Relaxed surfaces of Pd7Ag6 (R-3m)

Miller indices refer to the conventional cell with roughly a = 5.3 Å, c = 27.8 Å. A slab's termination, or an adsorbate's site, needn't be the most stable one. Unless it was free, the lattice is the bulk crystal's, which may come from another functional.

A (0001) slab (6 Ag and 7 Pd atoms), relaxed in r2SCAN with the first 6 atoms held:
13
Lattice="5.2328 0 0 -2.6164 4.5317 0 0 0 22.1933" pbc="T T F"
Pd 0 1.498 9.621
Pd -1.319 3.783 9.621
Pd 1.319 3.783 9.621
Ag 2.616 1.511 11.401
Pd 0 3.021 11.781
Ag 0 0 12.16
Ag 0 0 7.289
Ag 0 3.021 7.323
Ag 2.616 1.511 8.374
Pd 2.616 0.014 13.923
Pd 1.32 2.259 13.923
Pd 3.913 2.259 13.923
Ag 0 0 14.897

A (0001) slab (6 Ag and 7 Pd atoms), relaxed in r2SCAN with the first 6 atoms held:
13
Lattice="5.2328 0 0 -2.6164 4.5317 0 0 0 22.1933" pbc="T T F"
Ag 0 0 6.039
Ag 0 3.021 6.073
Ag 2.616 1.511 7.124
Pd 0 1.498 8.371
Pd -1.319 3.783 8.371
Pd 1.319 3.783 8.371
Ag 2.616 1.511 10.038
Pd 0 3.021 10.515
Ag 0 0 10.857
Pd 2.616 0.016 12.636
Pd 1.322 2.258 12.636
Pd 3.91 2.258 12.636
Ag 0 0 13.601

A (0001) slab (6 Ag and 7 Pd atoms), relaxed in r2SCAN with the first 7 atoms held:
13
Lattice="5.2328 0 0 -2.6164 4.5317 0 0 0 22.1933" pbc="T T F"
Ag 0 0 6.046
Pd 2.616 0.014 7.021
Pd 1.32 2.259 7.021
Pd 3.913 2.259 7.021
Ag 0 0 8.783
Pd 0 3.021 9.163
Ag 2.616 1.511 9.542
Pd 0 1.492 11.283
Pd -1.324 3.786 11.283
Pd 1.324 3.786 11.283
Ag 2.616 1.511 12.544
Ag 0 0 13.618
Ag 0 3.021 13.577

A (0001) slab with H added as an adsorbate (18 Ag, 1 H and 21 Pd atoms), relaxed in r2SCAN with the first 18 atoms held:
40
Lattice="0 9.0634 0 -7.8491 4.5317 0 0 0 22.1933" pbc="T T F"
Ag 0 0 6.039
Ag -2.616 4.532 6.039
Ag -5.233 9.063 6.039
Ag -5.233 3.021 6.073
Ag 0 3.021 6.073
Ag -2.616 7.553 6.073
Ag -2.616 1.511 7.124
Ag -5.233 6.042 7.124
Ag 0 6.042 7.124
Pd 0 1.498 8.371
Pd -6.552 3.783 8.371
Pd -3.914 3.783 8.371
Pd -1.319 3.783 8.371
Pd -2.616 6.03 8.371
Pd -6.53 8.314 8.371
Pd -3.935 8.314 8.371
Pd -1.297 8.314 8.371
Pd -5.233 10.562 8.371
Ag -2.621 1.513 10.056
Ag -5.233 6.037 10.056
Ag -7.845 10.577 10.056
Pd -5.233 3.021 10.55
Pd 0 3.021 10.518
Pd -2.616 7.553 10.518
Ag -0.002 0.001 10.865
Ag -2.614 4.533 10.865
Ag -5.233 9.061 10.865
Pd -1.314 2.254 12.649
Pd -0.007 4.542 12.649
Pd -6.528 6.799 12.649
Pd -3.938 6.799 12.649
Pd -1.303 6.786 12.649
Pd -2.609 9.074 12.649
Pd -3.89 2.246 12.701
Pd -5.233 4.572 12.701
Pd -6.575 11.309 12.701
Ag -0.021 0.012 13.618
H -5.233 3.021 13.614
Ag -2.595 4.544 13.618
Ag -5.233 9.039 13.618

A (0001) slab with H added as an adsorbate (18 Ag, 1 H and 21 Pd atoms), relaxed in r2SCAN with the first 18 atoms held:
40
Lattice="0 9.0634 0 -7.8491 4.5317 0 0 0 22.1933" pbc="T T F"
Ag 0 0 6.039
Ag -2.616 4.532 6.039
Ag -5.233 9.063 6.039
Ag -5.233 3.021 6.073
Ag 0 3.021 6.073
Ag -2.616 7.553 6.073
Ag -2.616 1.511 7.124
Ag -5.233 6.042 7.124
Ag 0 6.042 7.124
Pd 0 1.498 8.371
Pd -6.552 3.783 8.371
Pd -3.914 3.783 8.371
Pd -1.319 3.783 8.371
Pd -2.616 6.03 8.371
Pd -6.53 8.314 8.371
Pd -3.935 8.314 8.371
Pd -1.297 8.314 8.371
Pd -5.233 10.562 8.371
Ag -5.233 6.042 10.049
Ag 0 6.042 10.049
Ag -2.616 1.511 10.073
Pd -5.233 3.021 10.531
Pd 0 3.021 10.531
Pd -2.616 7.552 10.531
Ag -7.848 4.531 10.87
Ag -2.616 4.534 10.87
Ag -5.234 9.062 10.87
Pd -3.93 2.269 12.699
Pd -1.303 2.269 12.699
Pd -5.247 4.554 12.654
Pd -6.515 6.798 12.654
Pd -3.937 6.774 12.654
Pd -1.296 6.774 12.654
Pd -7.835 9.086 12.654
Pd -2.616 9.057 12.699
Pd -6.567 11.33 12.654
Ag -7.84 4.527 13.629
Ag -2.616 4.542 13.629
Ag -5.242 9.058 13.629
H -2.616 1.511 13.708

A (0001) slab with O added as an adsorbate (18 Ag, 1 O and 21 Pd atoms), relaxed in r2SCAN with the first 18 atoms held:
40
Lattice="0 9.0634 0 -7.8491 4.5317 0 0 0 22.1933" pbc="T T F"
Ag 0 0 6.039
Ag -2.616 4.532 6.039
Ag -5.233 9.063 6.039
Ag -5.233 3.021 6.073
Ag 0 3.021 6.073
Ag -2.616 7.553 6.073
Ag -2.616 1.511 7.124
Ag -5.233 6.042 7.124
Ag 0 6.042 7.124
Pd 0 1.498 8.371
Pd -6.552 3.783 8.371
Pd -3.914 3.783 8.371
Pd -1.319 3.783 8.371
Pd -2.616 6.03 8.371
Pd -6.53 8.314 8.371
Pd -3.935 8.314 8.371
Pd -1.297 8.314 8.371
Pd -5.233 10.562 8.371
Ag -2.616 1.511 10.033
Ag -5.232 6.043 10.043
Ag -7.848 10.574 10.043
Pd -0.006 3.018 10.535
Pd -2.617 7.56 10.534
Pd -5.227 12.08 10.534
Ag -7.832 4.522 10.865
Ag -2.616 4.551 10.865
Ag -5.252 9.053 10.866
Pd -5.237 4.557 12.636
Pd -6.517 6.789 12.638
Pd -3.944 6.781 12.638
Pd -1.289 6.781 12.636
Pd -7.845 9.089 12.638
Pd -6.565 11.32 12.638
Pd -3.94 2.276 12.667
Pd -1.291 2.276 12.671
Pd -2.615 9.045 12.667
Ag -7.809 4.509 13.628
Ag -2.616 4.578 13.628
Ag -5.271 9.042 13.627
O -2.618 10.573 14

A (0001) slab with O added as an adsorbate (6 Ag, 1 O and 7 Pd atoms), relaxed in r2SCAN with the first 7 atoms held:
14
Lattice="5.2328 0 0 -2.6164 4.5317 0 0 0 22.1933" pbc="T T F"
Ag 0 0 6.039
Ag 0 3.021 6.073
Ag 2.616 1.511 7.124
Pd 0 1.498 8.371
Pd -1.319 3.783 8.371
Pd 1.319 3.783 8.371
Ag 2.616 1.511 10.151
Pd 0.001 3.022 10.571
Ag 0.001 0.001 10.894
Pd -1.289 2.277 12.717
Pd 1.297 2.277 12.715
Pd 0.004 4.516 12.715
Ag 0.004 0.002 13.704
O 2.619 1.512 14.034

A (0001) slab with O added as an adsorbate (6 Ag, 1 O and 7 Pd atoms), relaxed in r2SCAN with the first 7 atoms held:
14
Lattice="5.2328 0 0 -2.6164 4.5317 0 0 0 22.1933" pbc="T T F"
Ag 0 0 6.039
Ag 0 3.021 6.073
Ag 2.616 1.511 7.124
Pd 0 1.498 8.371
Pd -1.319 3.783 8.371
Pd 1.319 3.783 8.371
Ag 2.616 1.511 10.151
Pd -0.066 3.059 10.552
Ag -2.589 4.516 10.921
Pd 1.312 2.264 12.628
Pd -1.308 2.286 12.723
Pd -0.018 4.521 12.723
Ag -2.562 4.5 13.774
O 3.379 1.07 14.193

A (0001) slab with OH added as an adsorbate (6 Ag, 1 H, 1 O and 7 Pd atoms), relaxed in r2SCAN with the first 7 atoms held:
15
Lattice="5.2328 0 0 -2.6164 4.5317 0 0 0 22.1933" pbc="T T F"
Ag 0 0 6.046
Pd 2.616 0.014 7.021
Pd 1.32 2.259 7.021
Pd 3.913 2.259 7.021
Ag 0 0 8.783
Pd 0 3.021 9.163
Ag 2.616 1.511 9.542
Pd 0.046 1.513 11.319
Pd -1.285 3.809 11.319
Pd 1.359 3.804 11.268
Ag 2.659 1.527 12.475
Ag -0.033 3.029 13.648
Ag 0.021 0.034 13.675
O 1.369 3.641 15.2
H 0.994 4.271 15.824

A (0001) slab with OH added as an adsorbate (6 Ag, 1 H, 1 O and 7 Pd atoms), relaxed in r2SCAN with the first 7 atoms held:
15
Lattice="5.2328 0 0 -2.6164 4.5317 0 0 0 22.1933" pbc="T T F"
Ag 0 0 6.039
Ag 0 3.021 6.073
Ag 2.616 1.511 7.124
Pd 0 1.498 8.371
Pd -1.319 3.783 8.371
Pd 1.319 3.783 8.371
Ag 2.616 1.511 10.151
Pd 0.071 3.062 10.565
Ag 2.603 4.524 10.896
Pd 3.796 2.192 12.569
Pd 1.179 2.189 12.745
Pd -0.131 4.458 12.745
Ag 2.408 4.411 13.697
O 1.709 0.986 14.486
H 2.369 1.368 15.076

A (0001) slab with OH added as an adsorbate (6 Ag, 1 H, 1 O and 7 Pd atoms), relaxed in r2SCAN with the first 7 atoms held:
15
Lattice="5.2328 0 0 -2.6164 4.5317 0 0 0 22.1933" pbc="T T F"
Ag 0 0 6.039
Ag 0 3.021 6.073
Ag 2.616 1.511 7.124
Pd 0 1.498 8.371
Pd -1.319 3.783 8.371
Pd 1.319 3.783 8.371
Ag 2.616 1.511 10.151
Pd 0.068 2.982 10.566
Ag 5.182 0.029 10.925
Pd 2.426 0.122 12.593
Pd 3.724 2.37 12.593
Pd 1.12 2.374 12.889
Ag 5.037 0.113 13.762
O 1.263 2.292 14.898
H 2.076 1.823 15.127

A (0001) slab with C added as an adsorbate (6 Ag, 1 C and 7 Pd atoms), relaxed in r2SCAN with the first 7 atoms held:
14
Lattice="5.2328 0 0 -2.6164 4.5317 0 0 0 22.1933" pbc="T T F"
Ag 0 0 6.039
Ag 0 3.021 6.073
Ag 2.616 1.511 7.124
Pd 0 1.498 8.371
Pd -1.319 3.783 8.371
Pd 1.319 3.783 8.371
Ag 2.616 1.511 10.151
Pd -0.059 2.987 10.675
Ag 0.108 0.062 10.823
Pd 3.168 0.293 12.617
Pd 1.837 2.597 12.617
Pd -0.725 2.602 13.351
Ag 0.562 0.325 13.681
C 2.947 1.701 13.845

A (0001) slab with C added as an adsorbate (6 Ag, 1 C and 7 Pd atoms), relaxed in r2SCAN with the first 7 atoms held:
14
Lattice="5.2328 0 0 -2.6164 4.5317 0 0 0 22.1933" pbc="T T F"
Ag 0 0 6.039
Ag 0 3.021 6.073
Ag 2.616 1.511 7.124
Pd 0 1.498 8.371
Pd -1.319 3.783 8.371
Pd 1.319 3.783 8.371
Ag 2.616 1.511 10.151
Pd -0.007 3.025 10.539
Ag 5.231 0.001 10.937
Pd 2.642 0.013 12.805
Pd 1.356 2.238 12.765
Pd 3.926 2.237 12.805
Ag -2.59 4.516 13.786
C 0.041 2.998 13.929

A (0001) slab (6 Ag and 7 Pd atoms), relaxed in r2SCAN with the first 7 atoms held:
13
Lattice="5.2328 0 0 -2.6164 4.5317 0 0 0 22.1933" pbc="T T F"
Ag 0 0 6.039
Ag 0 3.021 6.073
Ag 2.616 1.511 7.124
Pd 0 1.498 8.371
Pd -1.319 3.783 8.371
Pd 1.319 3.783 8.371
Ag 2.616 1.511 10.151
Pd 0.001 3.022 10.545
Ag 0.003 0.002 10.883
Pd 2.604 0.008 12.699
Pd 1.309 2.251 12.699
Pd 3.899 2.251 12.686
Ag 2.603 4.524 13.643

A (0001) slab with OH added as an adsorbate (18 Ag, 1 H, 1 O and 21 Pd atoms), relaxed in r2SCAN with the first 21 atoms held:
41
Lattice="0 9.0634 0 -7.8491 4.5317 0 0 0 22.1933" pbc="T T F"
Ag 0 0 6.046
Ag -2.616 4.532 6.046
Ag -5.233 9.063 6.046
Pd -3.913 2.259 7.021
Pd -1.32 2.259 7.021
Pd -5.233 4.545 7.021
Pd 0 4.545 7.021
Pd -6.529 6.791 7.021
Pd -3.936 6.791 7.021
Pd -1.296 6.791 7.021
Pd -2.616 9.077 7.021
Pd -6.553 11.322 7.021
Ag 0 0 8.783
Ag -2.616 4.532 8.783
Ag -5.233 9.063 8.783
Pd -5.233 3.021 9.163
Pd 0 3.021 9.163
Pd -2.616 7.553 9.163
Ag -2.616 1.511 9.542
Ag -5.233 6.042 9.542
Ag 0 6.042 9.542
Pd 0.001 1.476 11.292
Pd -3.904 3.767 11.285
Pd -1.315 3.763 11.317
Pd -2.588 6.005 11.274
Pd -6.532 8.293 11.322
Pd -3.942 8.302 11.285
Pd -1.282 8.297 11.296
Pd -5.26 10.536 11.275
Pd -6.563 12.829 11.301
Ag -5.197 6.018 12.492
Ag -2.648 10.55 12.505
Ag 0 6.039 12.595
Ag -2.647 4.545 13.631
Ag -2.628 7.514 13.578
Ag -5.2 9.077 13.632
Ag -5.218 12.044 13.58
Ag -0.019 3.104 13.658
Ag -0.01 8.983 13.681
O -7.767 6.065 15.185
H -0.679 1.543 15.772

A (0001) slab with OH added as an adsorbate (18 Ag, 1 H, 1 O and 21 Pd atoms), relaxed in r2SCAN with the first 18 atoms held:
41
Lattice="0 9.0634 0 -7.8491 4.5317 0 0 0 22.1933" pbc="T T F"
Ag 0 0 6.039
Ag -2.616 4.532 6.039
Ag -5.233 9.063 6.039
Ag -5.233 3.021 6.073
Ag 0 3.021 6.073
Ag -2.616 7.553 6.073
Ag -2.616 1.511 7.124
Ag -5.233 6.042 7.124
Ag 0 6.042 7.124
Pd 0 1.498 8.371
Pd -6.552 3.783 8.371
Pd -3.914 3.783 8.371
Pd -1.319 3.783 8.371
Pd -2.616 6.03 8.371
Pd -6.53 8.314 8.371
Pd -3.935 8.314 8.371
Pd -1.297 8.314 8.371
Pd -5.233 10.562 8.371
Ag -2.64 1.525 10.045
Ag -5.274 6.066 10.042
Ag -0.024 6.056 10.045
Pd -7.815 7.533 10.534
Pd -2.617 7.571 10.518
Pd -5.249 12.076 10.518
Ag -2.636 4.543 10.854
Ag -5.26 9.089 10.896
Ag -0.036 9.074 10.896
Pd -1.431 2.317 12.602
Pd -5.32 4.596 12.591
Pd -0.106 4.612 12.602
Pd -4.024 6.841 12.591
Pd -2.694 9.128 12.635
Pd -6.635 11.364 12.635
Pd -1.37 6.857 12.698
Pd -4.007 11.353 12.698
Pd -6.645 6.858 12.762
Ag -2.716 4.589 13.598
Ag -0.086 0.057 13.688
Ag -5.325 9.109 13.688
O -6.405 6.719 14.775
H -5.582 6.244 14.955

A (0001) slab with C added as an adsorbate (18 Ag, 1 C and 21 Pd atoms), relaxed in r2SCAN with the first 18 atoms held:
40
Lattice="0 9.0634 0 -7.8491 4.5317 0 0 0 22.1933" pbc="T T F"
Ag 0 0 6.039
Ag -2.616 4.532 6.039
Ag -5.233 9.063 6.039
Ag -5.233 3.021 6.073
Ag 0 3.021 6.073
Ag -2.616 7.553 6.073
Ag -2.616 1.511 7.124
Ag -5.233 6.042 7.124
Ag 0 6.042 7.124
Pd 0 1.498 8.371
Pd -6.552 3.783 8.371
Pd -3.914 3.783 8.371
Pd -1.319 3.783 8.371
Pd -2.616 6.03 8.371
Pd -6.53 8.314 8.371
Pd -3.935 8.314 8.371
Pd -1.297 8.314 8.371
Pd -5.233 10.562 8.371
Ag -2.577 1.488 10
Ag -5.278 6.079 9.976
Ag -0.054 6.063 9.976
Pd -4.986 2.879 10.646
Pd -0.066 3.012 10.552
Pd -2.641 7.615 10.552
Ag -0.054 0.031 10.817
Ag -2.683 4.642 10.855
Ag -5.362 9.066 10.855
Pd -5.533 4.717 12.466
Pd -0.297 4.745 12.546
Pd -4.258 6.949 12.546
Pd -6.851 11.497 12.466
Pd -1.649 2.516 12.678
Pd -3.004 9.233 12.678
Pd -6.832 6.943 12.834
Pd -1.58 6.977 12.834
Pd -4.416 2.549 13.464
Ag -0.278 0.16 13.563
Ag -2.942 4.808 13.628
Ag -5.635 9.207 13.628
C -2.848 1.644 13.813

A (0001) slab with C added as an adsorbate (18 Ag, 1 C and 21 Pd atoms), relaxed in r2SCAN with the first 18 atoms held:
40
Lattice="0 9.0634 0 -7.8491 4.5317 0 0 0 22.1933" pbc="T T F"
Ag 0 0 6.039
Ag -2.616 4.532 6.039
Ag -5.233 9.063 6.039
Ag -5.233 3.021 6.073
Ag 0 3.021 6.073
Ag -2.616 7.553 6.073
Ag -2.616 1.511 7.124
Ag -5.233 6.042 7.124
Ag 0 6.042 7.124
Pd 0 1.498 8.371
Pd -6.552 3.783 8.371
Pd -3.914 3.783 8.371
Pd -1.319 3.783 8.371
Pd -2.616 6.03 8.371
Pd -6.53 8.314 8.371
Pd -3.935 8.314 8.371
Pd -1.297 8.314 8.371
Pd -5.233 10.562 8.371
Ag -2.675 10.54 9.908
Ag -5.181 6.066 9.968
Ag -7.802 10.606 9.968
Pd -5.21 3.022 10.589
Pd -2.605 7.573 10.589
Pd -0.347 2.821 10.745
Ag -7.669 4.515 10.796
Ag -2.541 4.696 10.796
Ag -5.077 9.154 10.823
Pd -3.379 2.56 12.468
Pd -4.743 4.821 12.539
Pd -6.006 7.049 12.523
Pd -0.813 7.077 12.539
Pd -7.364 9.401 12.523
Pd -2.089 9.389 12.468
C -7.838 7.559 12.619
Pd -3.43 7.095 13.043
Pd -6.037 11.609 13.043
Ag -7.348 4.794 13.563
Ag -2.139 4.835 13.563
Ag -4.664 9.392 13.565
Pd -1.134 2.366 13.923

A (0001) slab (18 Ag and 21 Pd atoms), relaxed in r2SCAN with the first 18 atoms held:
39
Lattice="0 9.0634 0 -7.8491 4.5317 0 0 0 22.1933" pbc="T T F"
Ag 0 0 6.039
Ag -2.616 4.532 6.039
Ag -5.233 9.063 6.039
Ag -5.233 3.021 6.073
Ag 0 3.021 6.073
Ag -2.616 7.553 6.073
Ag -2.616 1.511 7.124
Ag -5.233 6.042 7.124
Ag 0 6.042 7.124
Pd 0 1.498 8.371
Pd -6.552 3.783 8.371
Pd -3.914 3.783 8.371
Pd -1.319 3.783 8.371
Pd -2.616 6.03 8.371
Pd -6.53 8.314 8.371
Pd -3.935 8.314 8.371
Pd -1.297 8.314 8.371
Pd -5.233 10.562 8.371
Ag -2.61 1.507 10.053
Ag -5.227 6.04 10.054
Ag -7.844 10.57 10.054
Pd -5.229 3.019 10.523
Pd -7.844 7.548 10.524
Pd -2.61 7.55 10.524
Ag -7.845 4.529 10.869
Ag -2.613 4.53 10.867
Ag -5.23 9.061 10.867
Pd -3.899 2.251 12.644
Pd -6.516 6.783 12.649
Pd -1.283 6.783 12.649
Pd -1.312 2.252 12.655
Pd -5.222 4.542 12.653
Pd -3.928 6.783 12.654
Pd -7.838 9.074 12.654
Pd -2.606 9.074 12.655
Pd -6.545 11.315 12.653
Ag -7.839 4.526 13.618
Ag -2.606 4.525 13.616
Ag -5.222 9.058 13.616

A (0001) slab (6 Ag and 7 Pd atoms), relaxed in RPBE with the first 7 atoms held:
13
Lattice="5.3433 0 0 -2.6716 4.6274 0 0 0 22.3678" pbc="T T F"
Ag 0 0 6.046
Ag 0 3.085 6.084
Ag 2.672 1.542 7.18
Pd 0 1.53 8.435
Pd -1.346 3.862 8.435
Pd 1.346 3.862 8.435
Ag 2.672 1.542 10.252
Pd 0 3.085 10.635
Ag 0 0 10.996
Pd 2.672 0.013 12.82
Pd 1.347 2.307 12.82
Pd 3.997 2.307 12.82
Ag 0 0 13.82

A (0001) slab (6 Ag and 7 Pd atoms), relaxed in RPBE with the first 7 atoms held:
13
Lattice="5.3433 0 0 -2.6716 4.6274 0 0 0 22.3678" pbc="T T F"
Ag 0 0 6.027
Pd 2.672 0.013 7.04
Pd 1.347 2.307 7.04
Pd 3.996 2.307 7.04
Ag 0 0 8.84
Pd 0 3.085 9.228
Ag 2.672 1.542 9.616
Pd 0 1.523 11.395
Pd -1.352 3.866 11.395
Pd 1.352 3.866 11.395
Ag 2.672 1.542 12.664
Ag 0 3.085 13.744
Ag 0 0 13.791

A (0001) slab with O added as an adsorbate (6 Ag, 1 O and 7 Pd atoms), relaxed in RPBE with the first 7 atoms held:
14
Lattice="5.3433 0 0 -2.6716 4.6274 0 0 0 22.3678" pbc="T T F"
Ag 0 0 6.046
Ag 0 3.085 6.084
Ag 2.672 1.542 7.18
Pd 0 1.53 8.435
Pd -1.346 3.862 8.435
Pd 1.346 3.862 8.435
Ag 2.672 1.542 10.252
Pd 0 3.085 10.679
Ag 0 0 11.013
Pd -1.318 2.324 12.871
Pd 1.318 2.324 12.871
Pd 0 4.607 12.871
Ag 0 0 13.884
O 2.672 1.542 14.185

A (0001) slab with O added as an adsorbate (6 Ag, 1 O and 7 Pd atoms), relaxed in RPBE with the first 7 atoms held:
14
Lattice="5.3433 0 0 -2.6716 4.6274 0 0 0 22.3678" pbc="T T F"
Ag 0 0 6.046
Ag 0 3.085 6.084
Ag 2.672 1.542 7.18
Pd 0 1.53 8.435
Pd -1.346 3.862 8.435
Pd 1.346 3.862 8.435
Ag 2.672 1.542 10.252
Pd -0.08 3.131 10.664
Ag -2.632 4.604 11.044
Pd 1.345 2.308 12.747
Pd -1.326 2.329 12.899
Pd -0.008 4.611 12.899
Ag -2.597 4.584 13.972
O 3.484 1.074 14.376

A (0001) slab (12 Ag and 14 Pd atoms), relaxed in r2SCAN with the first 12 atoms held:
26
Lattice="5.2328 0 0 -2.6164 4.5317 0 0 0 31.3291" pbc="T T F"
Pd 0 3.021 11.781
Ag 0 0 12.16
Pd 2.616 0.012 13.94
Pd 1.319 2.26 13.94
Pd 3.914 2.26 13.94
Ag 0 0 14.993
Ag 0 3.021 16.336
Ag 2.616 1.511 16.361
Ag 0 0 17.704
Pd -1.297 2.272 18.757
Pd 1.297 2.272 18.757
Pd 0 4.519 18.757
Ag 0 0 7.309
Ag 0 3.021 7.347
Ag 2.616 1.511 8.343
Pd 0 1.494 9.645
Pd -1.323 3.785 9.645
Pd 1.323 3.785 9.645
Ag 2.616 1.511 11.313
Ag 0 0 20.517
Pd 2.616 1.511 20.905
Ag 0 3.021 21.252
Pd 1.296 0.748 23.042
Pd 3.936 0.748 23.042
Pd 2.616 3.035 23.042
Ag 0 3.021 24.004

A (0001) slab (24 Ag and 28 Pd atoms), relaxed in r2SCAN:
52
Lattice="5.2328 0 0 0 9.0634 0 0 0 32.6971" pbc="T T F"
Ag 0 8.893 7.423
Ag 2.616 7.752 7.474
Ag 2.616 1.444 8.51
Ag 0 6.151 8.567
Pd 1.32 3.802 9.515
Pd 3.913 3.802 9.515
Pd 0 1.54 9.581
Pd 2.616 6.022 9.623
Pd 1.295 8.343 9.817
Pd 3.937 8.343 9.817
Ag 2.616 1.549 11.337
Ag 0 6.073 11.42
Pd 0 3.115 11.699
Pd 2.616 7.426 11.876
Ag 2.616 4.494 12.126
Ag 0 0.076 12.226
Pd 1.318 2.281 13.842
Pd 3.915 2.281 13.842
Pd 2.616 0.022 13.916
Pd 0 4.571 13.912
Pd 1.292 6.81 14.05
Pd 3.941 6.81 14.05
Ag 0 0.076 15.011
Ag 2.616 4.506 14.986
Ag 2.616 1.502 16.288
Ag 0 3.04 16.265
Ag 0 6.024 16.432
Ag 2.616 7.562 16.409
Ag 2.616 4.557 17.711
Ag 0 8.988 17.686
Pd 1.292 2.253 18.647
Pd 3.941 2.253 18.647
Pd 0 4.492 18.785
Pd 2.616 9.041 18.781
Pd 1.318 6.783 18.855
Pd 3.915 6.783 18.855
Ag 0 8.988 20.471
Ag 2.616 4.569 20.571
Pd 2.616 1.637 20.821
Pd 0 5.948 20.998
Ag 0 2.99 21.277
Ag 2.616 7.515 21.36
Pd 1.295 0.72 22.881
Pd 3.937 0.72 22.881
Pd 2.616 3.041 23.074
Pd 0 7.523 23.116
Pd 1.32 5.262 23.182
Pd 3.913 5.262 23.182
Ag 0 2.912 24.13
Ag 2.616 7.619 24.187
Ag 2.616 1.312 25.223
Ag 0 0.17 25.274

A (10-11) slab (18 Ag and 21 Pd atoms), relaxed in r2SCAN:
39
Lattice="5.2328 0 0 -2.6164 9.2598 0 0 0 27.3708" pbc="T T F"
Pd 0.002 2.081 7.374
Ag 2.618 3.271 7.559
Ag 2.617 0.339 8.103
Pd -1.296 7.036 8.643
Pd 1.295 7.035 8.644
Ag 0 4.558 8.713
Pd 0.001 0.047 9.132
Pd 1.294 2.281 9.746
Pd 3.942 2.282 9.746
Ag 2.616 4.838 10.019
Pd 2.615 7.421 10.941
Ag 0 9.176 10.907
Ag -0.002 6.367 11.057
Ag 0.002 3.752 11.816
Pd 2.619 2.69 11.926
Ag -0.001 0.915 12.161
Ag 2.617 5.257 12.974
Pd -1.314 7.743 13.171
Pd 1.312 7.741 13.172
Pd 2.616 0.739 13.685
Pd 1.304 2.997 14.199
Pd 3.93 2.995 14.2
Ag -0.001 5.481 14.397
Ag 0.001 0.564 15.21
Pd -0.002 8.048 15.445
Ag 2.615 6.986 15.555
Ag 2.618 4.372 16.314
Pd 0.001 3.318 16.43
Ag 2.616 1.562 16.463
Ag 0 5.9 17.352
Pd -1.326 8.456 17.625
Pd 1.322 8.457 17.624
Pd -0.001 1.432 18.239
Pd 1.322 3.703 18.727
Pd 3.912 3.703 18.728
Ag 2.616 6.181 18.658
Ag 2.616 1.139 19.268
Ag -0.001 7.468 19.811
Pd 2.615 8.657 19.996

A (01-12) slab (18 Ag and 21 Pd atoms), relaxed in r2SCAN:
39
Lattice="5.2328 0 0 0 9.6224 0 0 0 25.8654" pbc="T T F"
Pd 1.334 4.851 7.322
Pd 3.899 4.851 7.322
Ag 0 2.356 7.541
Ag 2.616 7.385 7.693
Pd 0 9.265 7.651
Ag 2.616 0.606 8.015
Pd 0 6.731 8.613
Ag 2.616 3.086 9.135
Pd 0 4.249 9.526
Pd 1.31 8.607 9.916
Pd 3.923 8.607 9.916
Ag 2.616 5.785 10.051
Ag 0 1.42 10.176
Ag 2.616 0.994 11.537
Pd 1.299 3.484 11.627
Pd 3.934 3.484 11.627
Ag 0 6.187 11.646
Pd 2.616 7.865 12.049
Ag 0 8.918 12.394
Pd 2.616 5.354 12.933
Ag 0 1.789 13.471
Pd 2.616 2.843 13.816
Ag 0 4.521 14.219
Pd 1.299 7.224 14.238
Pd 3.934 7.224 14.238
Ag 2.616 0.092 14.328
Ag 0 9.288 15.689
Ag 2.616 4.923 15.815
Pd 1.31 2.1 15.95
Pd 3.923 2.1 15.95
Pd 0 6.458 16.34
Ag 2.616 7.622 16.73
Pd 0 3.977 17.252
Ag 2.616 0.48 17.85
Pd 0 1.443 18.215
Ag 2.616 3.323 18.173
Ag 0 8.352 18.325
Pd 1.334 5.857 18.544
Pd 3.899 5.857 18.544

A (10-17) slab (24 Ag and 28 Pd atoms), relaxed in r2SCAN:
52
Lattice="5.2328 0 0 -2.6164 13.9739 0 0 0 25.8376" pbc="T T F"
Pd -1.314 9.099 7.46
Pd 1.314 9.099 7.46
Ag 0 6.558 7.606
Pd 0 3.225 8.09
Ag 2.616 11.614 8.062
Ag 0 13.807 8.303
Pd 2.616 7.098 8.481
Ag 2.616 2.668 8.724
Pd 0 10.926 8.739
Ag 0 0.744 9.09
Pd 1.304 5.01 9.544
Pd 3.929 5.01 9.544
Ag 0 8.134 9.882
Ag 2.616 9.669 10.138
Pd -1.322 12.554 10.37
Pd 1.322 12.554 10.37
Ag 2.616 1.087 10.977
Ag 0 2.967 10.971
Pd 2.616 6.776 11.066
Pd 0 10.527 11.378
Ag 0 6.082 11.828
Pd 0 0.251 11.871
Ag 2.616 4.14 11.941
Pd -1.319 8.514 12.52
Pd 1.319 8.514 12.52
Ag 2.616 11.389 12.746
Ag 0 13.13 13.092
Pd 1.319 2.031 13.318
Pd 3.914 2.031 13.318
Ag 2.616 6.405 13.897
Ag 0 4.462 14.009
Pd 0 10.294 13.967
Pd 0 0.018 14.46
Pd 2.616 3.769 14.771
Ag 0 7.578 14.866
Ag 2.616 9.457 14.861
Pd -1.295 11.965 15.467
Pd 1.295 11.965 15.467
Ag 2.616 0.876 15.699
Ag 0 2.411 15.956
Pd 1.304 5.535 16.294
Pd 3.929 5.535 16.294
Ag 0 9.801 16.747
Ag 2.616 7.877 17.114
Pd 2.616 13.592 17.099
Pd 2.616 3.447 17.356
Ag 2.616 10.711 17.535
Pd 0 7.32 17.747
Ag 0 12.905 17.776
Ag 0 3.987 18.232
Pd 1.314 1.445 18.378
Pd 3.919 1.445 18.378
